Relaxed point defects in Ag3NSeO3 (R3c)

Each is one defect in a periodic cell, named by the atoms that it adds and removes. Nearby atoms may have rearranged, and its site needn't be the most stable one. Unless it was free, the lattice is the bulk crystal's, which may come from another functional.

One interstitial H atom (Ag24HN8O24Se8, charge +1), loosely relaxed in r2SCAN:
65
Lattice="0 9.7713 3.8515 8.4622 -4.8857 3.8515 8.4622 4.8857 -3.8515" pbc="T T T"
N 7.998 5.045 -2.987
N 4.254 2.326 -1.205
Se 8.268 4.958 -1.225
N 8.632 9.733 -1.122
N 12.659 2.512 -1.02
O 9.839 4.449 -1.045
O 7.206 3.852 -0.578
O 8.07 6.446 -0.512
Ag 11.305 5.818 -0.086
Ag 7.956 1.888 -0.005
Ag 6.073 6.952 0.207
Se 4.235 2.356 0.525
Se 8.561 9.712 0.606
Se 12.714 2.474 0.705
N 12.725 7.22 0.729
N 8.625 0.014 0.768
H 15.482 0.54 0.793
N 4.148 7.438 0.989
O 4.408 3.919 1.142
O 5.47 1.434 1.195
O 2.771 1.79 1.166
O 7.07 9.173 1.182
O 13.843 1.353 1.291
O 9.734 8.737 1.306
O 8.759 11.269 1.257
O 11.24 2.017 1.38
O 13.109 3.963 1.362
Ag 13.084 -0.589 1.894
Ag 15.163 4.401 1.889
Ag 5.647 10.658 1.894
Ag 4.889 -0.509 2.022
Ag 1.55 3.388 2.015
Ag 9.794 3.507 1.989
Ag 6.332 4.452 2.021
Ag 9.066 6.768 2.015
Ag 10.743 11.741 2.055
Se 8.563 0.066 2.497
Se 12.74 7.236 2.46
Se 4.14 7.392 2.721
N 8.304 4.874 2.758
O 7.371 -0.929 3.138
O 8.275 1.611 3.113
O 11.463 6.33 3.105
O 14.149 6.587 3.106
O 12.576 8.793 3.098
O 10.01 -0.476 3.187
O 3.041 6.253 3.297
O 5.645 6.95 3.344
O 3.711 8.856 3.415
Ag 8.577 -2.778 3.696
Ag 1.561 9.374 3.699
Ag 6.228 1.958 3.805
Ag 15.78 7.928 3.836
Ag 3.745 4.289 3.866
Ag 7.126 8.431 3.878
Ag 10.586 9.318 3.868
Ag 11.389 1.023 3.964
Ag 12.048 4.412 3.965
Se 8.367 4.888 4.484
O 9.603 3.9 5.099
O 8.721 6.439 5.07
O 6.959 4.386 5.245
Ag 10.807 6.802 5.639
Ag 9.138 1.867 5.738
Ag 5.491 5.915 5.805

One interstitial H atom (Ag24HN8O24Se8, charge -1), loosely relaxed in r2SCAN:
65
Lattice="0 9.7713 3.8515 8.4622 -4.8857 3.8515 8.4622 4.8857 -3.8515" pbc="T T T"
N 8.578 4.947 -2.97
Se 8.518 4.907 -1.242
N 12.63 2.444 -1.129
N 4.372 2.518 -1.114
N 8.385 9.683 -1.034
O 7.342 3.854 -0.653
O 9.979 4.404 -0.576
O 8.171 6.417 -0.584
Ag 7.916 1.855 0.022
Ag 11.435 5.924 0.006
Ag 6.103 6.789 0.066
Se 4.326 2.421 0.601
Se 12.627 2.477 0.6
Se 8.49 9.703 0.698
N 8.402 -0.086 0.834
N 4.1 7.095 0.834
N 12.823 7.378 0.779
O 5.487 1.361 1.211
O 2.833 1.907 1.212
O 12.781 4.028 1.223
O 13.887 1.554 1.256
O 11.205 1.837 1.264
O 4.61 3.918 1.333
O 9.839 8.837 1.251
O 8.641 11.282 1.297
O 7.196 9.019 1.499
Ag 5.174 10.586 1.559
Ag 4.827 -0.571 1.921
Ag 9.755 3.325 1.945
Ag 13.368 -0.429 1.997
Ag 1.353 3.386 1.975
Ag 6.608 4.412 1.996
Ag 9.189 6.833 1.999
Ag 10.662 11.805 1.952
Ag 14.673 4.594 2.377
Se 4.172 7.203 2.548
Se 12.707 7.509 2.501
Se 8.433 -0.093 2.555
N 8.546 4.899 2.778
O 11.456 6.575 3.116
O 4.005 8.793 3.108
O 12.426 9.074 3.073
O 7.198 -1.005 3.245
O 9.877 -0.74 3.159
O 8.297 1.457 3.223
O 5.64 6.66 3.198
O 14.164 7.041 3.225
O 2.933 6.349 3.334
Ag 11.767 4.246 3.829
Ag 3.603 4.319 3.791
Ag 7.062 8.178 3.897
Ag 15.617 8.47 3.898
Ag 2.059 9.345 3.938
Ag 10.383 9.399 3.85
Ag 7.831 -2.964 3.96
Ag 11.273 0.685 3.99
Ag 6.321 1.99 3.952
H 13.58 4.649 3.963
Se 8.526 4.872 4.507
O 9.694 3.806 5.123
O 7.057 4.365 5.151
O 8.84 6.38 5.174
Ag 10.9 6.91 5.731
Ag 5.608 5.895 5.809
Ag 9.047 1.818 5.871

One interstitial H atom (Ag24HN8O24Se8, atomic moments summing to 0.8 μB), relaxed in r2SCAN:
65
Lattice="0 9.7713 3.8515 8.4622 -4.8857 3.8515 8.4622 4.8857 -3.8515" pbc="T T T"
N 8.57 4.919 -2.987
Se 8.522 4.876 -1.258
N 12.69 2.408 -1.138
N 4.316 2.474 -1.103
N 8.34 9.709 -1.011
O 7.343 3.83 -0.665
O 9.989 4.381 -0.6
O 8.181 6.389 -0.599
Ag 11.398 5.931 0.006
Ag 6.129 6.757 0.031
Ag 7.898 1.863 0.075
Se 4.288 2.432 0.62
Se 12.658 2.432 0.59
Se 8.47 9.749 0.723
N 4.15 7.195 0.778
N 12.753 7.398 0.809
N 8.359 -0.07 0.9
O 5.449 1.382 1.241
O 11.212 1.844 1.236
O 12.848 3.986 1.217
O 13.889 1.487 1.258
O 2.801 1.941 1.255
O 4.595 3.947 1.298
O 9.778 8.821 1.26
O 8.719 11.326 1.271
O 7.142 9.159 1.55
Ag 5.277 10.624 1.562
Ag 4.813 -0.569 1.93
Ag 9.787 3.351 1.927
Ag 10.73 11.785 1.941
Ag 13.321 -0.485 1.988
Ag 1.332 3.424 2.003
Ag 6.601 4.404 1.977
Ag 9.156 6.836 2
Ag 14.756 4.477 2.225
Se 4.2 7.267 2.51
Se 12.67 7.447 2.535
Se 8.407 -0.058 2.622
N 8.539 4.898 2.754
O 11.483 6.41 3.137
O 5.652 6.695 3.148
O 4.012 8.842 3.085
O 9.868 -0.671 3.216
O 2.962 6.357 3.214
O 14.148 7.003 3.226
O 12.331 8.973 3.16
O 7.2 -0.996 3.334
O 8.244 1.492 3.269
Ag 11.915 4.258 3.809
Ag 11.293 0.785 3.939
Ag 6.24 2.02 3.935
Ag 3.615 4.38 3.859
H 13.696 4.694 3.871
Ag 7.061 8.176 3.946
Ag 15.601 8.449 3.886
Ag 2.054 9.35 3.927
Ag 10.309 9.334 3.909
Ag 7.858 -2.975 3.963
Se 8.539 4.859 4.482
O 9.73 3.811 5.074
O 7.078 4.329 5.133
O 8.828 6.372 5.159
Ag 5.643 5.848 5.809
Ag 10.828 6.901 5.821
Ag 9.04 1.836 5.861

One interstitial Mg atom (Ag24MgN8O24Se8, charge +2), loosely relaxed in r2SCAN:
65
Lattice="0 9.7713 3.8515 8.4622 -4.8857 3.8515 8.4622 4.8857 -3.8515" pbc="T T T"
N 8.301 4.95 -3.105
Se 8.332 4.948 -1.377
N 4.098 2.273 -1.056
N 8.689 9.953 -1.136
N 12.736 2.348 -0.985
O 9.791 4.346 -0.765
O 7.115 3.955 -0.739
O 8.056 6.45 -0.683
Ag 7.838 2.087 0.044
Ag 5.911 6.39 0.02
Ag 11.208 5.754 0.087
Se 8.622 9.927 0.581
N 8.528 0.219 0.746
Se 4.119 2.299 0.68
Se 12.745 2.395 0.748
N 4.097 7.417 0.828
N 12.575 7.126 0.962
O 9.773 8.879 1.236
O 7.15 9.384 1.247
O 8.856 11.451 1.244
O 5.325 1.319 1.322
O 2.642 1.788 1.304
O 4.367 3.841 1.327
O 13.271 3.9 1.297
O 13.82 1.259 1.362
O 11.251 2.091 1.448
Ag 15.547 4.373 1.457
Ag 9.724 3.621 1.774
Ag 8.991 6.916 1.804
Ag 13.131 -0.693 1.995
Ag 1.422 3.445 1.991
Ag 6.37 4.313 1.966
Ag 4.756 -0.618 2.072
Ag 5.763 10.885 2.078
Ag 10.802 11.809 2.085
Se 8.46 0.128 2.463
N 8.282 5.037 2.586
Se 4.194 7.323 2.571
Se 12.664 7.034 2.683
O 3.661 8.921 2.936
O 7.243 -0.948 2.976
O 9.877 -0.497 3.142
O 8.142 1.598 3.216
O 14.219 6.613 3.21
O 5.696 7.067 3.234
O 3.141 6.25 3.282
O 11.668 5.857 3.382
O 12.347 8.514 3.405
Ag 13.885 4.171 3.567
Ag 7.831 -2.925 3.753
Ag 15.503 8.266 3.843
Ag 7.102 8.604 3.783
Ag 10.376 9.271 3.819
Ag 11.312 0.96 3.877
Ag 6.075 1.953 3.926
Ag 3.693 4.241 4.046
Ag 1.79 9.286 3.955
Se 8.329 5.045 4.303
Mg 11.516 4.5 4.849
O 9.626 4.069 4.882
O 6.995 4.343 5.041
O 8.595 6.559 4.98
Ag 9.102 2.119 5.761
Ag 5.564 5.734 5.92
Ag 10.493 7.071 5.977

One interstitial Mg atom (Ag24MgN8O24Se8), loosely relaxed in r2SCAN:
65
Lattice="0 9.7713 3.8515 8.4622 -4.8857 3.8515 8.4622 4.8857 -3.8515" pbc="T T T"
N 8.315 4.85 -3.295
Ag 10.66 2.213 -1.6
Se 8.265 4.951 -1.57
N 4.095 2.144 -1.201
N 8.949 9.969 -1.131
O 7.101 3.959 -0.877
O 9.749 4.453 -0.913
O 7.989 6.499 -0.944
N 12.697 2.581 -0.776
Ag 7.897 2.168 0.045
Ag 11.116 5.896 -0.021
Ag 6.101 6.676 0.196
Se 4.145 2.264 0.508
O 6.789 9.47 0.534
Se 8.463 9.933 0.506
N 8.633 0.344 0.818
Se 12.959 2.405 0.908
N 12.41 7.287 0.894
O 4.343 3.856 1.049
O 5.417 1.403 1.194
O 2.71 1.745 1.211
N 4.302 7.151 1.239
O 8.598 11.388 1.303
O 13.867 1.078 1.371
O 13.965 3.65 1.5
Ag 16.226 3.681 1.477
O 9.256 8.806 1.452
Ag 12.921 -0.908 1.581
Ag 8.713 6.761 1.711
O 11.556 2.311 1.825
Ag 9.962 3.795 1.758
Ag 6.279 4.278 1.865
Ag 5.592 10.541 2.001
Ag 1.916 3.529 2.247
Ag 13.898 10.677 2.18
Ag 4.843 -0.411 2.299
Se 8.496 0.186 2.536
N 8.212 4.85 2.515
O 11.963 5.293 2.606
Se 12.124 7.228 2.674
O 7.352 -1.021 2.892
Mg 13.893 4.994 2.866
Se 4.361 7.336 2.944
O 12.383 9.108 3.039
O 9.917 -0.359 3.242
O 13.821 6.909 3.198
O 7.978 1.57 3.332
Ag 7.948 -3.108 3.354
O 3.965 8.91 3.402
O 5.888 7.023 3.56
Ag 15.273 8.39 3.671
O 3.233 6.4 3.766
Ag 1.87 9.284 3.816
Ag 7.238 8.674 3.861
Ag 10.548 9.653 3.898
Ag 5.902 1.967 3.993
Ag 11.334 0.964 4.186
Ag 3.72 4.389 4.186
Se 8.27 4.949 4.236
Ag 11.813 4.069 4.331
O 8.641 6.523 4.768
O 9.518 4.036 4.934
O 6.873 4.406 4.969
Ag 10.628 6.763 5.644
Ag 9.135 2.141 5.811

One interstitial Mg atom (Ag24MgN8O24Se8, charge +1, atomic moments summing to 0.9 μB), loosely relaxed in r2SCAN:
65
Lattice="0 9.7713 3.8515 8.4622 -4.8857 3.8515 8.4622 4.8857 -3.8515" pbc="T T T"
N 8.445 4.909 -3.115
Se 8.396 4.802 -1.388
Ag 4.996 4.89 -1.397
N 4.004 1.781 -1.125
N 12.741 2.467 -1.07
N 8.468 9.841 -1.078
O 7.167 3.773 -0.839
O 9.818 4.159 -0.754
O 8.177 6.303 -0.668
Ag 11.277 5.64 -0.086
Ag 7.866 1.84 -0.012
Ag 6.227 6.986 0.072
Ag 10.665 -0.285 0.434
O 12.712 -0.625 0.499
Se 4.154 2.269 0.502
N 12.63 7.144 0.547
Se 8.578 9.709 0.641
Se 12.818 2.642 0.654
O 4.499 3.921 0.72
N 8.566 -0.022 0.83
N 4.245 7.484 0.808
O 12.924 4.257 1.147
O 9.816 8.689 1.146
O 5.438 1.463 1.244
O 14.162 1.924 1.35
O 7.162 9.004 1.264
O 2.756 1.94 1.359
O 11.415 2.064 1.406
O 8.787 11.182 1.426
Ag 6.421 4.385 1.741
Ag 4.943 -0.563 1.917
Ag 1.295 3.487 1.872
Ag 9.859 3.488 1.922
Ag 9.171 6.707 1.856
Ag 14.867 4.819 2.086
Ag 10.786 11.656 2.129
Se 12.575 7.679 2.201
Ag 5.629 10.107 2.316
Se 4.246 7.235 2.527
Se 8.49 0.033 2.562
N 8.348 4.851 2.598
O 3.086 6.108 2.974
O 14.065 7.059 3.004
O 5.738 6.745 3.123
O 7.273 -0.943 3.194
O 8.226 1.582 3.168
O 11.607 6.571 3.221
O 9.944 -0.486 3.255
O 3.882 8.641 3.381
Ag 3.703 4.143 3.519
Ag 15.525 8.51 3.64
Ag 6.15 1.911 3.737
Ag 12.16 4.5 3.78
Ag 7.851 -2.925 3.895
Ag 11.23 1.192 3.885
Ag 7.202 8.227 3.91
Ag 1.86 9.12 3.871
Se 8.293 4.852 4.321
Mg 12.92 7.286 4.718
O 6.82 4.276 4.911
O 9.531 3.95 5.032
O 8.46 6.404 4.983
Ag 9.029 1.999 5.874
Ag 5.529 5.773 5.893
Ag 10.348 6.663 6.044

One interstitial Na atom (Ag24N8NaO24Se8, charge +1), loosely relaxed in r2SCAN:
65
Lattice="0 9.7713 3.8515 8.4622 -4.8857 3.8515 8.4622 4.8857 -3.8515" pbc="T T T"
N 8.737 4.988 -3.201
Se 8.636 4.986 -1.477
N 12.757 2.21 -1.257
N 8.15 9.927 -1.049
O 7.37 4.031 -0.889
N 4.179 2.501 -0.83
O 8.339 6.522 -0.836
O 10.039 4.405 -0.744
Ag 6.302 6.809 -0.111
Ag 7.994 2.165 -0.015
Ag 11.332 5.935 0.143
Se 12.724 2.224 0.472
N 4.321 7.101 0.637
Se 8.238 9.908 0.681
N 8.201 0.178 0.786
Se 4.087 2.59 0.872
O 12.907 3.818 1.045
N 12.535 7.475 0.987
O 11.253 1.709 1.118
O 13.942 1.308 1.174
O 9.453 8.864 1.24
Na 4.945 10.816 1.309
O 8.672 11.425 1.282
O 6.794 9.481 1.393
O 2.576 2.209 1.505
O 5.108 1.445 1.62
O 4.56 4.053 1.554
Ag 9.916 3.31 1.755
Ag 6.682 4.438 1.842
Ag 9.067 6.802 1.772
Ag 10.765 11.698 1.825
Ag 14.79 4.425 1.932
Ag 1.165 3.73 2.005
Ag 4.472 -0.587 2.072
Ag 10.672 -2.772 2.213
Ag 13.297 -0.546 2.152
Se 4.332 7.279 2.352
Se 8.258 0.077 2.523
N 8.686 4.852 2.578
Se 12.612 7.428 2.708
O 4.163 8.928 2.796
O 7.107 -1.025 3.067
O 9.749 -0.511 3.058
O 3.03 6.52 3.102
O 5.725 6.688 3.069
O 7.999 1.543 3.28
O 14.164 7.1 3.297
Ag 12.114 4.005 3.432
O 12.171 8.886 3.407
O 11.69 6.223 3.451
Ag 15.695 8.559 3.706
Ag 2.21 9.35 3.741
Ag 6.065 9.937 3.704
Ag 7.903 -2.933 3.774
Ag 11.244 0.86 3.836
Ag 10.114 9.369 3.822
Ag 6 2.04 4.025
Ag 3.471 4.509 3.997
Ag 7.537 7.752 3.974
Se 8.663 4.757 4.31
O 9.842 3.746 4.936
O 7.163 4.225 4.882
O 8.89 6.26 5.06
Ag 5.733 5.711 5.648
Ag 9.065 1.899 5.819

One interstitial Al atom (Ag24AlN8O24Se8, charge +3), loosely relaxed in r2SCAN:
65
Lattice="0 9.7713 3.8515 8.4622 -4.8857 3.8515 8.4622 4.8857 -3.8515" pbc="T T T"
N 8.561 5.103 -3.145
Se 8.549 5.073 -1.417
N 8.532 10.058 -1.253
N 3.84 1.873 -1.166
N 12.748 1.994 -1.099
O 7.25 4.184 -0.77
O 9.933 4.344 -0.784
O 8.419 6.612 -0.754
Ag 7.873 2.294 0.014
Ag 6.427 6.76 0.097
Ag 11.312 5.666 0.264
Ag 12.065 9.174 0.374
Se 8.506 9.916 0.47
Se 4.076 2.07 0.595
Se 12.758 2.167 0.627
N 8.315 0.406 0.782
O 4.69 3.61 0.822
N 4.422 6.855 0.783
O 13.117 3.784 1.064
O 9.717 8.908 1.112
O 7.056 9.31 1.072
O 5.181 0.978 1.191
N 12.463 7.164 1.247
O 8.739 11.414 1.228
O 11.237 1.843 1.284
O 13.877 1.204 1.403
O 2.631 1.911 1.41
Ag 15.16 4.405 1.745
Ag 9.092 6.922 1.79
Ag 4.635 -0.953 1.919
Ag 9.914 3.454 1.925
Ag 1.406 3.634 1.892
Ag 6.608 4.252 1.854
Ag 5.961 11.036 2.013
Ag 10.75 11.617 2.038
Ag 13.291 -0.862 2.093
Ag 10.285 -2.165 2.211
Se 8.16 0.299 2.497
Se 4.313 7.162 2.457
N 8.582 4.994 2.638
O 3.797 8.837 2.699
Se 12.703 7.164 2.942
O 7.034 -0.852 3.007
O 9.601 -0.245 3.221
O 7.835 1.773 3.234
Ag 12.728 3.709 3.342
O 3.149 6.285 3.27
O 5.739 7.018 3.297
O 14.296 6.899 3.398
O 12.154 8.543 3.704
Ag 7.072 8.696 3.691
Ag 7.805 -2.781 3.812
O 11.899 5.837 3.788
Ag 10.135 9.384 3.797
Ag 11.224 0.927 3.891
Ag 15.647 8.51 3.867
Ag 5.892 2.061 4.114
Ag 1.997 8.965 4.135
Se 8.588 5.175 4.345
O 8.532 6.751 4.886
O 7.367 4.293 5.081
O 10.002 4.49 5.179
Al 11.614 5.302 5.515
Ag 9.208 2.269 5.769
Ag 5.773 5.581 5.844

One interstitial Al atom (Ag24AlN8O24Se8, charge +1), loosely relaxed in r2SCAN:
65
Lattice="0 9.7713 3.8515 8.4622 -4.8857 3.8515 8.4622 4.8857 -3.8515" pbc="T T T"
N 8.537 4.971 -3.265
Ag 4.975 4.785 -1.475
Se 8.578 4.965 -1.535
N 12.732 2.403 -1.176
N 3.86 2.829 -1.234
N 8.307 9.942 -1.207
O 10.007 4.361 -0.891
O 8.337 6.514 -0.914
O 7.343 4.032 -0.835
Ag 11.415 5.822 -0.073
Ag 7.963 2.121 0.004
Ag 6.312 6.881 -0.026
Ag 7.283 13.045 0.169
Ag 10.435 -0.184 0.377
Se 4.112 2.462 0.443
Se 12.764 2.531 0.542
Se 8.525 9.679 0.489
O 5.977 11.47 0.586
O 5.286 1.289 0.75
O 9.832 8.65 0.704
N 4.319 7.094 0.764
N 8.354 0.206 0.87
O 2.694 1.94 1.149
O 12.867 4.114 1.113
N 12.504 7.251 1.111
O 14.057 1.699 1.219
O 4.566 3.86 1.247
O 7.289 8.8 1.214
O 11.377 1.901 1.28
O 8.82 11.057 1.41
Ag 8.913 6.679 1.56
Ag 4.714 -0.6 1.722
Ag 1.19 3.509 1.754
Ag 6.604 4.312 1.795
Ag 9.916 3.343 1.943
Ag 10.814 11.598 1.943
Ag 14.757 4.615 2.104
Ag 10.185 -2.585 2.233
Se 4.321 7.205 2.49
Se 11.476 7.485 2.457
Ag 5.987 10.275 2.48
Se 8.197 0.203 2.595
N 8.533 4.824 2.587
O 4.005 8.787 3.016
O 7.045 -0.894 3.135
O 3.139 6.24 3.187
O 5.795 6.76 3.158
O 9.663 -0.332 3.275
O 7.875 1.702 3.263
O 11.769 6.207 3.734
O 12.38 8.613 3.672
Ag 1.991 9.274 3.67
Ag 7.748 -2.897 3.766
Ag 12.265 4.112 3.778
Ag 3.77 4.246 3.862
Ag 7.197 8.293 3.942
Ag 11.161 1.019 3.953
Se 8.44 4.901 4.31
Ag 6.08 2.117 4.482
Al 12.904 7.232 4.742
O 6.976 4.326 4.932
O 8.534 6.484 4.87
O 9.658 4.007 5.05
Ag 9.008 2.065 5.835
Ag 5.584 5.765 5.776

One interstitial Al atom (Ag24AlN8O24Se8, charge +2, atomic moments summing to 0.9 μB), loosely relaxed in r2SCAN:
65
Lattice="0 9.7713 3.8515 8.4622 -4.8857 3.8515 8.4622 4.8857 -3.8515" pbc="T T T"
N 8.381 5.003 -2.763
N 4.356 2.376 -1.268
N 12.479 2.533 -1.151
N 8.535 9.519 -1.179
Se 8.245 4.987 -1.04
O 7.173 3.802 -0.491
O 9.734 4.586 -0.342
O 7.757 6.429 -0.328
Ag 5.693 7.077 -0.074
Ag 8.009 1.858 -0.024
Ag 11.327 6.007 -0.036
Se 4.329 2.39 0.474
Se 8.491 9.605 0.547
Ag 2.007 -0.435 0.617
Se 12.557 2.52 0.569
N 8.745 -0.005 0.717
N 12.966 7.226 0.671
O 2.855 1.815 1.074
O 4.516 3.945 1.088
O 13.011 4.069 1.109
O 8.645 11.192 1.106
O 5.52 1.419 1.153
O 13.759 1.486 1.152
O 7.01 9.059 1.172
O 11.127 2.054 1.303
O 9.709 8.713 1.28
Ag 13.252 -0.522 1.846
Ag 15.081 4.318 1.795
Ag 5.727 10.694 1.831
Ag 1.46 3.239 1.9
Ag 10.584 11.699 1.942
Ag 4.786 -0.479 1.959
Ag 9.624 3.476 2.003
Ag 6.457 4.337 2.024
Ag 9.075 6.752 2.056
Se 8.623 -0.111 2.433
Se 12.902 7.434 2.385
Se 4.527 7.071 2.801
N 8.307 4.919 2.939
O 12.662 9.012 2.944
O 7.328 -1.03 2.994
O 11.545 6.637 3.008
O 10.027 -0.742 3.122
O 8.426 1.432 3.128
O 3.704 8.704 3.053
Ag 12.139 4.581 3.195
O 14.254 6.821 3.166
O 3.199 6.173 3.33
Ag 11.273 0.988 3.698
Ag 3.757 4.14 3.682
Ag 7.273 8.476 3.715
Ag 6.427 1.867 3.798
Ag 10.674 9.344 3.785
Ag 7.822 -2.913 4.024
O 5.644 7.104 4.081
Ag 15.617 8.317 4.087
N 12.171 2.766 4.286
Se 8.346 4.933 4.643
O 9.536 3.801 5.346
O 8.826 6.392 5.309
Al 11.3 3.956 5.376
O 6.995 4.366 5.41
Ag 9 1.661 5.693
Ag 10.883 6.778 5.735
Ag 5.507 5.906 6.002

One interstitial Cu atom (Ag24CuN8O24Se8, charge +1), loosely relaxed in r2SCAN:
65
Lattice="0 9.7713 3.8515 8.4622 -4.8857 3.8515 8.4622 4.8857 -3.8515" pbc="T T T"
N 8.411 4.767 -3.138
Se 8.489 4.722 -1.41
N 3.942 2.544 -1.118
N 12.956 2.549 -1.035
N 8.544 9.798 -1.029
O 7.277 3.746 -0.752
O 9.967 4.179 -0.803
O 8.25 6.245 -0.728
Ag 6.119 6.316 -0.066
Ag 11.267 5.746 0.01
Ag 7.852 1.865 0.157
Se 4.106 2.466 0.598
Se 12.811 2.488 0.678
Se 8.671 9.932 0.682
N 12.529 7.303 0.78
Cu 5.797 8.702 0.811
N 4.394 7.457 0.854
N 8.479 -0.01 0.982
O 5.406 1.507 1.091
O 11.308 1.923 1.219
O 9.136 11.439 1.207
O 13.949 1.417 1.326
O 2.733 1.838 1.334
O 4.4 3.991 1.266
O 13.033 3.976 1.427
O 9.632 8.768 1.405
O 7.15 9.769 1.467
Ag 9.831 3.404 1.843
Ag 8.935 6.736 1.834
Ag 5.566 11.272 1.816
Ag 13.115 -0.499 1.926
Ag 4.955 -0.4 2.027
Ag 1.32 3.348 2.028
Ag 6.436 4.28 1.951
Ag 11.094 11.796 1.95
Ag 15.057 4.444 2.064
Se 12.551 7.345 2.506
N 8.395 4.792 2.63
Se 4.285 7.338 2.626
Se 8.477 0.045 2.712
O 3.043 6.288 3.012
O 14.021 6.747 3.114
O 12.4 8.9 3.145
O 11.311 6.441 3.191
O 8.075 1.572 3.295
O 5.704 6.764 3.312
O 3.957 8.838 3.289
O 7.352 -1.016 3.385
O 9.962 -0.358 3.383
Ag 11.426 1.201 3.78
Ag 3.593 4.337 3.819
Ag 15.455 8.269 3.767
Ag 1.897 9.284 3.772
Ag 7.937 -3.034 3.879
Ag 6.017 1.931 3.881
Ag 11.79 4.409 3.921
Ag 10.417 9.361 3.989
Ag 7.12 8.267 4.07
Se 8.378 4.818 4.359
O 9.642 3.906 5.026
O 6.95 4.222 5.026
O 8.561 6.376 4.985
Ag 9.075 1.935 5.8
Ag 10.482 6.915 5.837
Ag 5.652 5.793 5.878

One interstitial S atom (Ag24N8O24SSe8, charge -2), loosely relaxed in r2SCAN:
65
Lattice="0 9.7713 3.8515 8.4622 -4.8857 3.8515 8.4622 4.8857 -3.8515" pbc="T T T"
N 8.452 5.01 -2.866
N 12.588 2.581 -1.329
N 8.184 9.579 -1.178
Se 8.456 4.931 -1.149
N 4.211 3.054 -1.049
O 7.348 3.819 -0.541
O 9.945 4.444 -0.543
O 8.103 6.413 -0.428
Ag 7.952 1.782 -0.091
Ag 11.408 5.944 -0.001
Ag 6.068 6.831 0.249
Se 12.585 2.523 0.386
Se 8.357 9.759 0.532
N 8.335 -0.221 0.625
Se 4.352 2.689 0.634
N 4.093 7.09 0.879
N 12.873 7.231 0.899
O 8.759 11.366 0.931
O 13.934 1.68 0.959
O 11.206 1.802 1.025
O 12.713 4.035 1.122
O 5.537 1.595 1.158
O 9.577 8.799 1.207
O 2.903 2.123 1.311
O 6.955 9.447 1.372
O 4.738 4.08 1.462
Ag 10.711 11.891 1.636
Ag 4.761 -0.372 1.781
Ag 5.825 11.464 1.827
Ag 1.285 3.444 1.86
Ag 14.649 4.359 2.05
Ag 6.768 4.524 2.048
Ag 9.186 6.81 2.04
Ag 13.45 -0.053 2.089
Ag 9.978 3.273 2.162
Se 8.358 -0.083 2.339
Se 12.755 7.332 2.604
O 2.688 5.58 2.693
Se 3.83 6.943 2.658
S 3.963 9.921 2.742
O 8.181 1.512 2.888
N 8.717 4.883 2.889
O 9.798 -0.614 3.046
O 7.143 -0.977 3.077
O 5.317 6.175 3.196
O 4.986 8.762 3.23
O 12.422 8.885 3.179
O 11.593 6.31 3.253
O 14.251 6.902 3.259
Ag 7.037 7.844 3.635
Ag 10.341 9.284 3.73
Ag 11.229 0.858 3.784
Ag 3.551 4.015 3.811
Ag 6.336 1.985 3.92
Ag 15.594 8.508 3.899
Ag 1.937 9.641 3.935
Ag 7.839 -2.879 3.969
Ag 12.065 4.222 4.075
Se 8.535 4.843 4.608
O 7.01 4.351 5.145
O 9.601 3.745 5.291
O 8.787 6.355 5.305
Ag 5.463 5.933 5.553
Ag 8.935 1.688 5.662
Ag 10.81 7.148 5.803

One interstitial S atom (Ag24N8O24SSe8), loosely relaxed in r2SCAN:
65
Lattice="0 9.7713 3.8515 8.4622 -4.8857 3.8515 8.4622 4.8857 -3.8515" pbc="T T T"
N 8.447 5.062 -3.005
Se 9.053 5.539 -1.459
N 8.561 9.642 -1.29
N 4.462 2.374 -1.2
N 12.614 2.39 -1.081
O 10.392 4.517 -1.063
Ag 8.012 1.745 -0.181
Ag 5.651 7.677 -0.208
O 7.94 3.873 0
Ag 11.645 5.828 0.052
S 6.644 4.691 0.258
O 7.192 6.122 0.349
Se 8.535 9.699 0.437
Se 4.159 2.337 0.501
N 8.505 -0.201 0.586
Se 12.65 2.49 0.631
O 2.662 1.613 0.759
N 12.978 7.292 0.856
N 3.762 7.353 0.929
O 8.706 11.264 1.04
O 9.771 8.755 1.088
O 7.098 9.122 1.118
O 3.957 3.826 1.238
O 13.014 4.05 1.198
O 5.344 1.478 1.329
O 11.176 2.065 1.326
O 13.837 1.536 1.354
Ag 1.396 3.248 1.696
Ag 15.097 4.474 1.687
Ag 4.829 -0.613 1.866
Ag 13.453 -0.525 1.972
Ag 9.843 3.652 1.994
Ag 9.162 6.863 2.028
Ag 5.753 10.623 1.952
Ag 10.601 11.903 1.984
Se 8.479 -0.071 2.31
Se 4.058 7.255 2.605
Se 12.904 7.352 2.581
Ag 6.178 4.433 2.653
O 8.321 1.514 2.872
N 8.502 5.035 2.915
O 7.181 -0.909 2.994
O 9.88 -0.686 3.013
O 11.619 6.41 3.145
O 5.605 6.717 3.061
O 12.596 8.909 3.156
O 14.316 6.82 3.315
O 2.977 6.207 3.36
O 3.937 8.753 3.355
Ag 7.035 8.185 3.73
Ag 1.803 9.265 3.717
Ag 10.518 9.35 3.703
Ag 7.692 -2.906 3.812
Ag 6.407 1.93 3.836
Ag 11.205 0.847 3.873
Ag 3.669 4.209 3.896
Ag 11.892 4.469 4.056
Ag 15.67 8.353 4.126
Se 8.519 4.993 4.616
O 7.013 4.449 5.182
O 9.621 3.878 5.26
O 8.8 6.459 5.385
Ag 10.944 7.053 5.58
Ag 9.023 1.834 5.653
Ag 5.562 5.906 5.834
